Relaxed surfaces of Ca3Mg4Au4 (Immm)

Miller indices refer to the conventional cell with roughly a = 4.2 Å, b = 8.2 Å, c = 15.2 Å. A slab's termination, or an adsorbate's site, needn't be the most stable one. Unless it was free, the lattice is the bulk crystal's, which may come from another functional.

A (011) slab (8 Au, 6 Ca and 8 Mg atoms), relaxed in r2SCAN:
22
Lattice="4.2198 0 0 2.1099 8.4425 0 0 0 27.4912" pbc="T T F"
Ca 4.22 0.538 7.529
Mg 2.11 5.346 7.647
Au 2.11 2.701 8.222
Au 4.22 6.887 8.527
Mg 2.11 0.778 10.092
Ca 4.22 3.854 10.242
Mg 2.11 6.872 10.293
Au 4.22 0.844 11.823
Au 2.11 5.008 12.334
Mg 2.11 2.28 12.825
Ca 4.22 7.239 12.917
Ca 4.22 4.213 14.574
Mg 4.22 0.73 14.666
Au 2.11 6.445 15.157
Au 2.11 2.166 15.668
Mg 2.11 4.58 17.199
Ca 4.22 7.598 17.25
Mg 4.22 2.232 17.399
Au 4.22 4.565 18.964
Au 4.22 0.308 19.27
Mg 2.11 6.106 19.844
Ca 2.11 2.472 19.963

A (011) slab with Au4Ca5Mg2 beyond the crystal's formula (16 Au, 14 Ca and 14 Mg atoms), relaxed in r2SCAN:
44
Lattice="8.4396 0 0 2.1099 8.4425 0 0 0 27.4912" pbc="T T F"
Ca 2.124 5.295 7.161
Ca 4.228 0.542 7.469
Ca 8.435 0.677 7.571
Mg 6.332 5.374 7.6
Au 6.273 2.748 8.225
Au 2.174 2.634 8.298
Au 4.246 6.919 8.508
Au 8.423 6.935 8.484
Mg 2.132 0.733 10.141
Mg 6.304 0.806 10.089
Ca 8.437 3.848 10.235
Mg 2.098 6.842 10.216
Ca 4.229 3.878 10.265
Mg 6.348 6.86 10.293
Au 4.228 0.832 11.849
Au 8.432 0.835 11.801
Au 2.1 5.001 12.318
Au 6.342 5.02 12.355
Mg 2.101 2.274 12.827
Mg 6.34 2.292 12.821
Ca 4.196 7.218 12.907
Ca 8.464 7.246 12.906
Ca 4.195 4.206 14.585
Ca 8.463 4.234 14.584
Mg 4.209 0.718 14.671
Mg 8.449 0.736 14.664
Au 6.318 6.432 15.136
Au 2.12 6.452 15.173
Au 6.322 2.177 15.642
Au 2.118 2.174 15.691
Mg 6.311 4.592 17.198
Ca 8.431 7.574 17.226
Mg 2.122 4.61 17.275
Ca 4.223 7.604 17.256
Mg 4.245 2.204 17.402
Mg 8.417 2.277 17.35
Au 4.237 4.517 19.008
Au 8.413 4.533 18.983
Au 8.375 0.375 19.193
Au 4.276 0.261 19.266
Ca 2.115 2.333 19.921
Mg 6.328 6.078 19.892
Ca 6.321 2.467 20.022
Ca 2.096 6.157 20.33

A (011) slab with Au4Ca5Mg2 beyond the crystal's formula (8 Au, 8 Ca and 6 Mg atoms), relaxed in r2SCAN:
22
Lattice="4.2198 0 0 2.1099 8.4425 0 0 0 27.4912" pbc="T T F"
Ca 2.11 5.35 7.111
Ca 4.22 0.727 7.484
Au 2.11 2.715 8.311
Au 4.22 7.021 8.44
Mg 2.11 0.78 10.128
Mg 2.11 6.846 10.2
Ca 4.22 3.877 10.256
Au 4.22 0.828 11.835
Au 2.11 5.02 12.332
Mg 2.11 2.292 12.829
Ca 4.22 7.224 12.888
Ca 4.22 4.228 14.603
Mg 4.22 0.717 14.663
Au 2.11 6.432 15.16
Au 2.11 2.182 15.656
Ca 4.22 7.575 17.235
Mg 2.11 4.606 17.291
Mg 4.22 2.23 17.363
Au 4.22 4.431 19.051
Au 4.22 0.294 19.18
Ca 2.11 2.283 20.008
Ca 2.11 6.102 20.38

A (011) slab with Mg2 beyond the crystal's formula (8 Au, 6 Ca and 10 Mg atoms), relaxed in r2SCAN:
24
Lattice="4.2198 0 0 2.1099 8.4425 0 0 0 30.8002" pbc="T T F"
Mg 4.223 3.542 8.231
Ca 4.222 0.337 9.102
Mg 2.112 5.349 9.391
Au 2.113 2.624 9.623
Au 4.222 6.795 10.263
Mg 2.111 0.815 11.684
Ca 4.222 3.775 11.891
Mg 2.112 6.86 12.012
Au 4.219 0.823 13.486
Au 2.111 4.996 14.054
Mg 2.109 2.266 14.46
Ca 4.221 7.258 14.577
Ca 4.219 4.194 16.223
Mg 4.221 0.743 16.34
Au 2.109 6.456 16.746
Au 2.11 2.186 17.314
Mg 2.108 4.592 18.788
Ca 4.217 7.677 18.909
Mg 4.219 2.195 19.116
Au 4.218 4.657 20.537
Au 4.217 0.386 21.178
Mg 2.108 6.103 21.409
Ca 2.108 2.673 21.698
Mg 4.217 7.91 22.569

A (011) slab with Ca2 beyond the crystal's formula (16 Au, 14 Ca and 16 Mg atoms), relaxed in r2SCAN:
46
Lattice="4.2198 0 0 0 16.885 0 0 0 30.8002" pbc="T T F"
Ca 2.11 12.073 7.656
Ca 2.11 8.712 9.041
Ca 0 0.538 9.236
Mg 2.11 5.212 9.304
Mg 0 13.869 9.433
Au 0 11.099 9.501
Au 2.11 2.635 9.958
Au 0 6.737 10.194
Au 2.11 15.349 10.269
Mg 0 9.251 11.572
Mg 2.11 0.766 11.847
Ca 2.11 12.236 11.792
Mg 2.11 6.826 11.934
Ca 0 3.818 11.963
Mg 0 15.337 12.039
Au 2.11 9.252 13.369
Au 0 0.854 13.586
Au 2.11 4.991 14.025
Au 0 13.446 14.013
Mg 0 10.696 14.357
Ca 0 7.231 14.502
Mg 2.11 2.289 14.583
Ca 2.11 15.706 14.656
Ca 2.11 12.631 16.144
Mg 2.11 9.163 16.217
Ca 0 4.221 16.298
Mg 0 0.756 16.443
Au 2.11 6.461 16.775
Au 0 14.891 16.787
Au 0 10.599 17.214
Au 2.11 2.2 17.431
Ca 0 7.634 18.837
Mg 0 13 18.762
Mg 2.11 4.627 18.866
Mg 2.11 10.686 18.954
Ca 2.11 16.101 19.008
Mg 0 2.201 19.228
Au 2.11 12.988 20.532
Au 0 4.715 20.607
Au 2.11 8.817 20.842
Au 0 0.353 21.299
Mg 0 14.468 21.367
Mg 2.11 6.241 21.496
Ca 0 10.914 21.564
Ca 2.11 2.74 21.759
Ca 2.11 16.264 23.144

A (011) slab with Au4CaMg6 beyond the crystal's formula (16 Au, 10 Ca and 18 Mg atoms), relaxed in r2SCAN:
44
Lattice="8.4396 0 0 2.1099 8.4425 0 0 0 27.4912" pbc="T T F"
Ca 4.225 0.62 7.579
Mg 2.08 5.308 7.708
Mg 6.362 5.315 7.721
Mg 8.44 0.384 7.87
Au 1.852 2.621 8.181
Au 6.591 2.631 8.187
Au 4.202 6.874 8.53
Au 8.463 6.908 8.578
Mg 2.076 0.789 10.092
Mg 6.369 0.799 10.104
Ca 4.218 3.819 10.152
Ca 8.448 3.896 10.299
Mg 2.136 6.857 10.338
Mg 6.309 6.895 10.278
Au 4.219 0.856 11.78
Au 8.444 0.847 11.859
Au 6.301 5.001 12.311
Au 2.137 5.012 12.376
Mg 2.135 2.289 12.812
Mg 6.309 2.281 12.83
Ca 4.245 7.248 12.932
Ca 8.415 7.225 12.895
Ca 4.245 4.227 14.597
Ca 8.414 4.204 14.559
Mg 4.241 0.729 14.661
Mg 8.415 0.721 14.679
Au 2.083 6.44 15.115
Au 6.358 6.452 15.181
Au 2.105 2.163 15.632
Au 6.33 2.154 15.712
Mg 2.084 4.596 17.153
Mg 6.351 4.558 17.214
Ca 4.211 7.557 17.193
Ca 8.441 7.633 17.339
Mg 4.18 2.211 17.387
Mg 8.474 2.221 17.399
Au 4.197 4.544 18.914
Au 8.458 4.579 18.961
Au 0.258 0.389 19.311
Au 3.959 0.379 19.304
Mg 2.11 2.626 19.621
Mg 2.139 6.144 19.783
Mg 6.298 6.137 19.77
Ca 6.324 2.39 19.912

A (011) slab with Ca2Mg2 beyond the crystal's formula (16 Au, 14 Ca and 18 Mg atoms), relaxed in r2SCAN:
48
Lattice="8.4396 0 0 2.1099 8.4425 0 0 0 30.8002" pbc="T T F"
Mg 8.442 3.266 7.905
Ca 4.209 3.871 7.952
Ca 8.456 0.16 9.075
Ca 4.212 0.317 9.207
Mg 6.708 5.294 9.417
Au 2.029 2.53 9.531
Au 6.406 2.578 9.538
Mg 1.731 5.241 9.473
Au 4.215 6.422 9.939
Au 8.443 6.859 10.676
Mg 2.055 0.877 11.686
Mg 6.405 0.918 11.7
Ca 4.215 3.719 11.783
Mg 2.385 6.836 12.007
Mg 6.04 6.807 11.991
Ca 8.435 3.809 12.062
Au 4.209 0.776 13.402
Au 8.457 0.903 13.533
Au 2.25 4.992 14.06
Au 6.192 4.992 14.083
Ca 8.451 7.18 14.33
Mg 2.232 2.274 14.475
Mg 6.22 2.272 14.481
Ca 4.208 7.326 14.726
Ca 8.451 4.126 16.074
Mg 4.329 0.738 16.319
Mg 8.318 0.735 16.325
Ca 4.208 4.272 16.47
Au 1.97 6.46 16.741
Au 6.468 6.46 16.718
Au 2.092 2.107 17.267
Au 6.34 2.234 17.398
Ca 4.224 7.643 18.738
Mg 1.835 4.616 18.793
Mg 6.619 4.645 18.809
Ca 8.444 7.733 19.017
Mg 4.145 2.092 19.1
Mg 8.495 2.133 19.114
Au 4.216 4.594 20.124
Au 8.444 5.03 20.861
Au 4.143 0.432 21.263
Au 8.521 0.48 21.269
Mg 2.488 6.211 21.327
Mg 5.952 6.158 21.383
Ca 6.338 2.692 21.594
Ca 2.093 2.85 21.725
Ca 8.45 7.581 22.848
Mg 4.217 8.186 22.895

A (011) slab with Au4CaMg6 beyond the crystal's formula (16 Au, 10 Ca and 18 Mg atoms), relaxed in r2SCAN:
44
Lattice="4.2198 0 0 0 16.885 0 0 0 27.4912" pbc="T T F"
Ca 2.11 8.968 7.514
Mg 2.11 5.249 7.698
Mg 0 13.895 7.689
Mg 0 0.555 7.943
Au 2.11 2.567 8.194
Au 0 11.201 8.208
Au 0 6.86 8.521
Au 2.11 15.446 8.561
Mg 0 9.24 10.046
Mg 2.11 0.816 10.16
Ca 0 3.813 10.199
Ca 2.11 12.346 10.205
Mg 2.11 6.866 10.275
Mg 0 15.341 10.325
Au 2.11 9.289 11.782
Au 0 0.863 11.881
Au 2.11 5.003 12.331
Au 0 13.459 12.338
Mg 0 10.729 12.773
Mg 2.11 2.298 12.877
Ca 0 7.223 12.885
Ca 2.11 15.689 12.942
Ca 2.11 12.648 14.549
Ca 0 4.229 14.607
Mg 2.11 9.154 14.614
Mg 0 0.723 14.719
Au 2.11 6.449 15.16
Au 0 14.878 15.153
Au 0 10.589 15.61
Au 2.11 2.164 15.709
Mg 2.11 4.586 17.216
Mg 0 12.996 17.166
Ca 0 7.639 17.293
Mg 2.11 10.636 17.331
Ca 2.11 15.991 17.286
Mg 0 2.212 17.446
Au 2.11 12.891 18.93
Au 0 4.592 18.97
Au 0 0.251 19.284
Au 2.11 8.885 19.297
Mg 0 10.897 19.548
Mg 2.11 6.203 19.793
Mg 0 14.442 19.802
Ca 2.11 2.484 19.977

A (011) slab with Au4Ca4Mg2 beyond the crystal's formula (8 Au, 7 Ca and 6 Mg atoms), relaxed in r2SCAN:
21
Lattice="4.2198 0 0 2.1099 8.4425 0 0 0 29.1457" pbc="T T F"
Ca 2.11 8.376 8.05
Au 2.11 5.601 9.25
Au 2.11 1.15 9.763
Ca 4.22 3.445 9.801
Mg 4.22 6.885 10.23
Ca 4.22 0.462 11.92
Mg 2.11 5.301 11.986
Au 2.11 2.635 12.309
Au 4.22 6.771 12.988
Mg 2.11 0.827 14.432
Ca 4.22 3.817 14.573
Mg 2.11 6.808 14.713
Au 4.22 0.864 16.158
Au 2.11 4.999 16.836
Mg 2.11 2.333 17.16
Ca 4.22 7.173 17.226
Mg 4.22 0.75 18.916
Ca 4.22 4.19 19.345
Au 2.11 6.485 19.382
Au 2.11 2.033 19.896
Ca 4.22 7.701 21.096

A (011) slab with CaMg2 beyond the crystal's formula (8 Au, 7 Ca and 10 Mg atoms), relaxed in r2SCAN:
25
Lattice="4.2198 0 0 2.1099 8.4425 0 0 0 29.4164" pbc="T T F"
Mg 4.22 5.481 7.434
Mg 2.11 3.066 7.73
Ca 4.22 0.068 8.019
Au 2.11 5.536 9.089
Au 2.11 1.229 9.781
Ca 4.22 3.459 10.316
Mg 4.22 6.911 10.25
Ca 4.22 0.423 12.036
Mg 2.11 5.373 12.049
Au 2.11 2.663 12.553
Au 4.22 6.788 13.074
Mg 2.11 0.798 14.592
Ca 4.22 3.817 14.708
Mg 2.11 6.837 14.824
Au 4.22 0.847 16.343
Au 2.11 4.972 16.863
Mg 2.11 2.262 17.367
Ca 4.22 7.212 17.38
Ca 4.22 4.175 19.1
Mg 4.22 0.724 19.166
Au 2.11 6.406 19.635
Au 2.11 2.098 20.327
Ca 4.22 7.566 21.397
Mg 2.11 4.569 21.687
Mg 4.22 2.154 21.983

A (011) slab with Mg6 beyond the crystal's formula (16 Au, 12 Ca and 22 Mg atoms), relaxed in r2SCAN:
50
Lattice="4.2198 0 0 0 16.885 0 0 0 29.4164" pbc="T T F"
Mg 0 5.379 7.397
Mg 2.11 14.214 7.514
Mg 2.11 2.884 7.747
Mg 0 11.636 7.755
Ca 2.11 8.498 7.993
Mg 0 0.022 8.5
Au 2.11 5.443 9.035
Au 0 14.071 9.139
Au 0 9.676 9.729
Au 2.11 1.167 9.832
Mg 0 6.872 10.174
Ca 0 3.399 10.31
Ca 2.11 11.933 10.312
Mg 2.11 15.362 10.351
Mg 2.11 5.351 11.999
Ca 2.11 8.85 11.957
Ca 0 0.437 12.118
Mg 0 13.82 12.102
Au 0 11.106 12.516
Au 2.11 2.654 12.577
Au 0 6.78 13.003
Au 2.11 15.236 13.151
Mg 0 9.227 14.527
Mg 2.11 0.819 14.662
Ca 0 3.817 14.708
Ca 2.11 12.26 14.708
Mg 2.11 6.816 14.755
Mg 0 15.293 14.889
Au 2.11 9.284 16.266
Au 0 0.855 16.413
Au 2.11 4.981 16.839
Au 0 13.414 16.9
Ca 0 7.198 17.298
Mg 0 10.699 17.314
Mg 2.11 2.283 17.418
Ca 2.11 15.67 17.46
Ca 0 4.235 19.107
Mg 2.11 9.158 19.065
Ca 2.11 12.587 19.105
Mg 0 0.763 19.243
Au 2.11 6.467 19.585
Au 0 14.844 19.687
Au 0 10.449 20.277
Au 2.11 2.192 20.381
Mg 0 7.613 20.916
Ca 2.11 16.021 21.424
Mg 2.11 4.751 21.669
Mg 0 12.884 21.662
Mg 2.11 10.306 21.902
Mg 0 2.256 22.019

A (011) slab with Ca3 beyond the crystal's formula (8 Au, 9 Ca and 8 Mg atoms), relaxed in r2SCAN:
25
Lattice="4.2198 0 0 2.1099 8.4425 0 0 0 29.4164" pbc="T T F"
Ca 4.22 5.493 6.911
Mg 2.11 2.948 7.772
Ca 4.22 0.116 8.065
Au 2.11 5.507 9.006
Au 2.11 1.214 9.861
Mg 4.22 6.871 10.2
Ca 4.22 3.488 10.319
Ca 4.22 0.409 12.045
Mg 2.11 5.372 12.058
Au 2.11 2.664 12.549
Au 4.22 6.784 13.058
Mg 2.11 0.802 14.597
Ca 4.22 3.817 14.708
Mg 2.11 6.833 14.819
Au 4.22 0.85 16.358
Au 2.11 4.971 16.867
Mg 2.11 2.263 17.358
Ca 4.22 7.226 17.371
Ca 4.22 4.147 19.097
Mg 4.22 0.764 19.216
Au 2.11 6.421 19.556
Au 2.11 2.127 20.41
Ca 4.22 7.519 21.351
Mg 2.11 4.687 21.644
Ca 4.22 2.141 22.505

A (011) slab (8 Au, 6 Ca and 8 Mg atoms), relaxed in RPBE:
22
Lattice="4.335 0 0 2.1675 8.6323 0 0 0 27.7189" pbc="T T F"
Ca 4.335 0.463 7.556
Mg 2.168 5.401 7.688
Au 2.168 2.69 8.195
Au 4.335 6.98 8.543
Mg 2.168 0.741 10.138
Ca 4.335 3.873 10.291
Mg 2.168 6.966 10.356
Au 4.335 0.797 11.902
Au 2.168 5.037 12.404
Mg 2.168 2.261 12.922
Ca 4.335 7.338 13.017
Ca 4.335 4.237 14.702
Mg 4.335 0.681 14.797
Au 2.168 6.537 15.315
Au 2.168 2.145 15.817
Mg 2.168 4.608 17.363
Ca 4.335 7.702 17.428
Mg 4.335 2.201 17.581
Au 4.335 4.595 19.176
Au 4.335 0.253 19.524
Mg 2.168 6.173 20.031
Ca 2.168 2.48 20.163

A (011) slab with H added as an adsorbate (16 Au, 12 Ca, 1 H and 16 Mg atoms), relaxed in RPBE with the first 22 atoms held:
45
Lattice="8.6701 0 0 2.1675 8.6323 0 0 0 27.7189" pbc="T T F"
Ca 4.335 0.463 6.306
Ca 8.67 0.463 6.306
Mg 2.168 5.401 6.438
Mg 6.503 5.401 6.438
Au 2.168 2.69 6.945
Au 6.503 2.69 6.945
Au 4.335 6.98 7.293
Au 8.67 6.98 7.293
Mg 2.168 0.741 8.888
Mg 6.503 0.741 8.888
Ca 4.335 3.873 9.041
Ca 8.67 3.873 9.041
Mg 2.168 6.966 9.106
Mg 6.503 6.966 9.106
Au 4.335 0.797 10.652
Au 8.67 0.797 10.652
Au 2.168 5.037 11.154
Au 6.503 5.037 11.154
Mg 2.168 2.261 11.672
Mg 6.503 2.261 11.672
Ca 4.335 7.338 11.767
Ca 8.67 7.338 11.767
Ca 8.677 4.225 13.44
Mg 4.336 0.682 13.533
Ca 4.328 4.235 13.465
Mg 8.673 0.674 13.567
Au 6.501 6.525 14.035
Au 2.152 6.545 14.083
Au 2.166 2.14 14.57
Au 6.521 2.135 14.567
Mg 2.13 4.589 16.106
Mg 6.55 4.571 16.088
Ca 4.408 7.728 16.194
Ca 8.602 7.74 16.19
Mg 4.339 2.16 16.301
Mg 8.68 2.188 16.373
Au 4.346 4.654 17.805
Au 8.677 4.553 17.97
Au 4.351 0.269 18.336
Au 8.676 0.269 18.312
Mg 2.165 6.186 18.746
Mg 6.527 6.21 18.72
Ca 2.306 2.471 18.992
Ca 6.383 2.482 18.986
H 4.346 1.529 19.832

A (011) slab with H added as an adsorbate (16 Au, 12 Ca, 1 H and 16 Mg atoms), relaxed in RPBE with the first 22 atoms held:
45
Lattice="8.6701 0 0 2.1675 8.6323 0 0 0 27.7189" pbc="T T F"
Ca 4.335 0.463 6.306
Ca 8.67 0.463 6.306
Mg 2.168 5.401 6.438
Mg 6.503 5.401 6.438
Au 2.168 2.69 6.945
Au 6.503 2.69 6.945
Au 4.335 6.98 7.293
Au 8.67 6.98 7.293
Mg 2.168 0.741 8.888
Mg 6.503 0.741 8.888
Ca 4.335 3.873 9.041
Ca 8.67 3.873 9.041
Mg 2.168 6.966 9.106
Mg 6.503 6.966 9.106
Au 4.335 0.797 10.652
Au 8.67 0.797 10.652
Au 2.168 5.037 11.154
Au 6.503 5.037 11.154
Mg 2.168 2.261 11.672
Mg 6.503 2.261 11.672
Ca 4.335 7.338 11.767
Ca 8.67 7.338 11.767
Mg 4.341 0.679 13.537
Mg 8.668 0.684 13.547
Ca 4.332 4.218 13.486
Ca 8.674 4.24 13.464
Au 2.161 6.543 14.073
Au 6.498 6.532 14.056
Au 2.179 2.132 14.565
Au 6.503 2.164 14.576
Mg 2.182 4.569 16.108
Mg 6.499 4.609 16.138
Ca 4.349 7.716 16.143
Ca 8.656 7.699 16.149
Mg 8.676 2.187 16.312
Mg 4.338 2.062 16.372
Au 4.345 4.557 17.923
Au 8.673 4.551 17.934
Au 8.67 0.197 18.233
Au 4.34 0.211 18.43
Mg 2.17 6.135 18.789
Ca 2.184 2.416 18.876
Ca 6.496 2.398 18.88
Mg 6.507 6.088 18.914
H 6.498 7.805 19.9

A (011) slab with H added as an adsorbate (16 Au, 12 Ca, 1 H and 16 Mg atoms), relaxed in RPBE with the first 22 atoms held:
45
Lattice="8.6701 0 0 2.1675 8.6323 0 0 0 27.7189" pbc="T T F"
Ca 4.335 0.463 6.306
Ca 8.67 0.463 6.306
Mg 2.168 5.401 6.438
Mg 6.503 5.401 6.438
Au 2.168 2.69 6.945
Au 6.503 2.69 6.945
Au 4.335 6.98 7.293
Au 8.67 6.98 7.293
Mg 2.168 0.741 8.888
Mg 6.503 0.741 8.888
Ca 4.335 3.873 9.041
Ca 8.67 3.873 9.041
Mg 2.168 6.966 9.106
Mg 6.503 6.966 9.106
Au 4.335 0.797 10.652
Au 8.67 0.797 10.652
Au 2.168 5.037 11.154
Au 6.503 5.037 11.154
Mg 2.168 2.261 11.672
Mg 6.503 2.261 11.672
Ca 4.335 7.338 11.767
Ca 8.67 7.338 11.767
Ca 4.336 4.232 13.445
Ca 8.668 4.223 13.439
Mg 4.332 0.684 13.562
Mg 8.672 0.685 13.552
Au 2.166 6.536 14.077
Au 6.487 6.54 14.072
Au 2.176 2.139 14.579
Au 6.498 2.139 14.573
Mg 2.158 4.593 16.096
Mg 6.515 4.595 16.096
Ca 8.662 7.732 16.126
Ca 4.338 7.717 16.198
Mg 8.663 2.198 16.306
Mg 4.342 2.265 16.341
Au 8.678 4.555 17.914
Au 4.34 4.625 17.956
Au 4.369 0.267 18.252
Au 8.632 0.266 18.262
Mg 2.064 6.198 18.748
H 4.336 6.255 18.705
Mg 6.615 6.196 18.759
Ca 2.165 2.448 18.875
Ca 6.507 2.474 18.9

A (011) slab with CO added as an adsorbate (16 Au, 1 C, 12 Ca, 16 Mg and 1 O atoms), relaxed in RPBE with the first 22 atoms held:
46
Lattice="8.6701 0 0 2.1675 8.6323 0 0 0 27.7189" pbc="T T F"
Ca 4.335 0.463 6.306
Ca 8.67 0.463 6.306
Mg 2.168 5.401 6.438
Mg 6.503 5.401 6.438
Au 2.168 2.69 6.945
Au 6.503 2.69 6.945
Au 4.335 6.98 7.293
Au 8.67 6.98 7.293
Mg 2.168 0.741 8.888
Mg 6.503 0.741 8.888
Ca 4.335 3.873 9.041
Ca 8.67 3.873 9.041
Mg 2.168 6.966 9.106
Mg 6.503 6.966 9.106
Au 4.335 0.797 10.652
Au 8.67 0.797 10.652
Au 2.168 5.037 11.154
Au 6.503 5.037 11.154
Mg 2.168 2.261 11.672
Mg 6.503 2.261 11.672
Ca 4.335 7.338 11.767
Ca 8.67 7.338 11.767
Ca 8.672 4.229 13.447
Ca 4.339 4.231 13.455
Mg 4.338 0.685 13.558
Mg 8.673 0.684 13.555
Au 2.166 6.549 14.057
Au 6.496 6.54 14.054
Au 2.176 2.15 14.565
Au 6.508 2.143 14.588
Mg 2.168 4.6 16.093
Mg 6.528 4.591 16.093
Ca 8.67 7.708 16.147
Ca 4.37 7.706 16.17
Mg 8.691 2.204 16.333
Mg 4.322 2.205 16.354
Au 4.357 4.65 17.855
Au 8.693 4.593 17.909
Au 8.698 0.235 18.23
Au 4.371 0.269 18.326
Mg 2.176 6.179 18.742
Mg 6.553 6.199 18.722
Ca 2.142 2.495 19.003
Ca 6.538 2.45 18.96
C 4.517 1.61 20.204
O 3.518 1.761 20.874

A (011) slab with CO added as an adsorbate (16 Au, 1 C, 12 Ca, 16 Mg and 1 O atoms), relaxed in RPBE with the first 22 atoms held:
46
Lattice="8.6701 0 0 2.1675 8.6323 0 0 0 27.7189" pbc="T T F"
Ca 4.335 0.463 6.306
Ca 8.67 0.463 6.306
Mg 2.168 5.401 6.438
Mg 6.503 5.401 6.438
Au 2.168 2.69 6.945
Au 6.503 2.69 6.945
Au 4.335 6.98 7.293
Au 8.67 6.98 7.293
Mg 2.168 0.741 8.888
Mg 6.503 0.741 8.888
Ca 4.335 3.873 9.041
Ca 8.67 3.873 9.041
Mg 2.168 6.966 9.106
Mg 6.503 6.966 9.106
Au 4.335 0.797 10.652
Au 8.67 0.797 10.652
Au 2.168 5.037 11.154
Au 6.503 5.037 11.154
Mg 2.168 2.261 11.672
Mg 6.503 2.261 11.672
Ca 4.335 7.338 11.767
Ca 8.67 7.338 11.767
Ca 8.673 4.23 13.446
Ca 4.331 4.233 13.459
Mg 4.335 0.686 13.555
Mg 8.675 0.685 13.559
Au 2.156 6.546 14.059
Au 6.489 6.544 14.052
Au 2.176 2.143 14.589
Au 6.512 2.153 14.568
Mg 2.151 4.6 16.099
Mg 6.522 4.598 16.09
Ca 4.333 7.694 16.157
Ca 8.643 7.725 16.161
Mg 4.357 2.207 16.349
Mg 8.666 2.21 16.341
Au 4.341 4.641 17.852
Au 8.665 4.613 17.915
Au 8.649 0.231 18.235
Au 4.332 0.288 18.327
Mg 6.5 6.219 18.716
Mg 2.156 6.169 18.756
Ca 2.155 2.437 18.967
Ca 6.557 2.513 19.004
C 4.188 1.624 20.218
O 5.184 1.789 20.887
